Relaxed point defects in BeSnAsP (Cc)

Each is one defect in a periodic cell, named by the atoms that it adds and removes. Nearby atoms may have rearranged, and its site needn't be the most stable one. Unless it was free, the lattice is the bulk crystal's, which may come from another functional.

In in place of one Sn atom (As12Be12InP12Sn11, charge +1), loosely relaxed in r2SCAN:
48
Lattice="-3.8721 -7.7935 5.5333 3.8721 -7.7935 -5.5333 7.8281 -3.8967 5.5293" pbc="T T T"
Sn 5.914 -8.829 -2.78
Be 1.885 -8.693 -2.683
In 2.354 -4.543 -2.737
P 4.133 -12.473 -1.396
As 3.721 -8.959 -1.393
Be 0.447 -14.721 -0.306
Sn 0.203 -3.037 -0.11
Be 3.813 -10.804 -0.047
Be 0.029 -6.995 -0.02
Sn 4.003 -6.79 0.007
Sn 0.058 -10.773 0.058
Sn 7.768 -10.613 0.053
P 6.126 -14.811 1.395
As 1.812 -14.416 1.395
P 2.177 -10.918 1.397
As 5.536 -10.545 1.361
P 6.091 -7.026 1.402
As 1.801 -6.623 1.375
P 2.252 -3.147 1.372
P 9.305 -10.608 2.061
Be 5.819 -8.749 2.693
Be -1.877 -8.647 2.705
Sn -1.811 -4.847 2.722
Be 5.861 -16.499 2.773
Sn 5.951 -12.713 2.777
Be 2.009 -12.586 2.764
Sn 2.076 -8.804 2.765
Sn 5.948 -4.902 2.767
Be 1.98 -4.808 2.762
As 7.667 -9.285 3.906
As 7.679 -16.8 4.112
As 3.763 -12.871 4.148
As -0.123 -8.968 4.148
P 4.147 -16.357 4.151
P 8.047 -12.621 4.195
P 4.183 -8.573 4.156
As 3.77 -5.041 4.188
P 0.429 -12.452 4.257
Be 3.884 -14.678 5.518
Sn 4.041 -10.686 5.53
Be 3.95 -6.879 5.521
Sn 0.159 -6.785 5.525
Be 0.11 -10.763 5.564
As 5.796 -6.566 6.81
As 5.661 -14.296 6.858
P 6.164 -10.858 6.89
As 1.87 -10.493 6.949
P 4.235 -12.587 9.611

In in place of one Sn atom (As24Be24InP24Sn23, charge -1), relaxed in r2SCAN:
96
Lattice="-11.7282 0 -5.5279 -0.0559 7.7935 -11.064 -0.0559 -7.7935 -11.064" pbc="T T T"
Sn -9.785 -1.003 -24.902
P -7.683 -0.77 -23.506
Be -11.81 -2.984 -22.117
Be -7.903 0.905 -22.113
Sn -11.705 1.037 -22.143
Sn -3.88 0.998 -22.12
P -1.8 0.755 -20.753
As -10.006 -2.699 -20.745
P -9.612 0.771 -20.74
As -6.097 1.199 -20.748
Sn -9.752 -4.896 -19.364
Sn -5.847 -0.999 -19.371
Be -2.044 -0.896 -19.369
Sn -9.762 2.889 -19.363
Be -9.843 -0.898 -19.349
Be -5.94 2.992 -19.331
P -7.651 -4.666 -17.973
As -8.04 -1.191 -17.979
As -0.246 -1.179 -17.977
P -11.55 -0.773 -17.976
P -3.75 -0.762 -17.977
As -4.148 2.69 -17.987
P -7.665 3.129 -17.978
Be -7.883 -2.991 -16.582
Sn -11.721 -2.883 -16.582
Sn -3.882 -2.886 -16.611
Be -11.782 0.901 -16.586
Be -4 0.922 -16.589
Sn -7.787 1.009 -16.606
Be -7.883 4.801 -16.583
Sn -11.688 4.905 -16.601
Sn -3.891 4.87 -16.623
As -9.986 -6.594 -15.211
P -9.595 -3.129 -15.215
P -1.787 -3.125 -15.212
As -6.077 -2.706 -15.212
P -5.698 0.77 -15.204
As -9.979 1.191 -15.211
As -2.181 1.197 -15.224
P -9.591 4.667 -15.209
P -1.788 4.663 -15.22
As -6.079 5.091 -15.215
Sn -5.802 -4.903 -13.829
Be -9.818 -4.792 -13.801
Be -2.012 -4.799 -13.816
Sn -9.726 -1.011 -13.838
Sn -1.918 -0.996 -13.848
Be -5.925 -0.901 -13.82
Sn -5.825 2.895 -13.836
Be -9.823 2.993 -13.816
Be -2.021 2.993 -13.825
Be -5.92 6.885 -13.82
As -4.119 -1.189 -12.462
As -4.121 6.605 -12.452
As -8.002 -5.09 -12.45
As -0.213 -5.089 -12.44
P -11.507 -4.654 -12.433
P -3.711 -4.666 -12.433
P -7.629 -0.774 -12.442
As -8.017 2.704 -12.447
As -0.225 2.706 -12.445
P -11.53 3.129 -12.438
P -3.727 3.124 -12.443
Be -0.065 -6.912 -11.06
Be -3.934 -2.976 -11.051
Sn -7.755 -2.893 -11.065
Be -7.853 0.903 -11.053
Sn -11.658 1 -11.076
Sn -3.858 1.002 -11.075
Be -3.954 4.803 -11.058
Sn -7.755 4.901 -11.072
Be -11.735 -3.006 -11.047
P -5.653 -3.131 -9.678
As -9.945 -2.697 -9.667
As -2.165 -2.703 -9.672
P -9.559 0.775 -9.676
P -1.76 0.772 -9.681
As -6.05 1.193 -9.681
P -5.659 4.668 -9.678
As -2.155 5.088 -9.68
In -1.881 -4.912 -8.307
Sn -5.786 -1.007 -8.309
Be -9.78 -0.902 -8.285
Be -1.995 -0.912 -8.309
Sn -1.894 2.889 -8.316
Be -5.887 2.993 -8.285
As -7.981 -1.188 -6.913
As -0.192 -1.2 -6.92
P -11.494 -0.779 -6.924
P -3.693 -0.781 -6.911
As -4.082 2.701 -6.915
Be -3.921 0.895 -5.524
Sn -7.728 1.008 -5.531
As -2.12 1.193 -4.15
P -5.626 0.769 -4.144
Sn -1.873 -1.013 -2.785
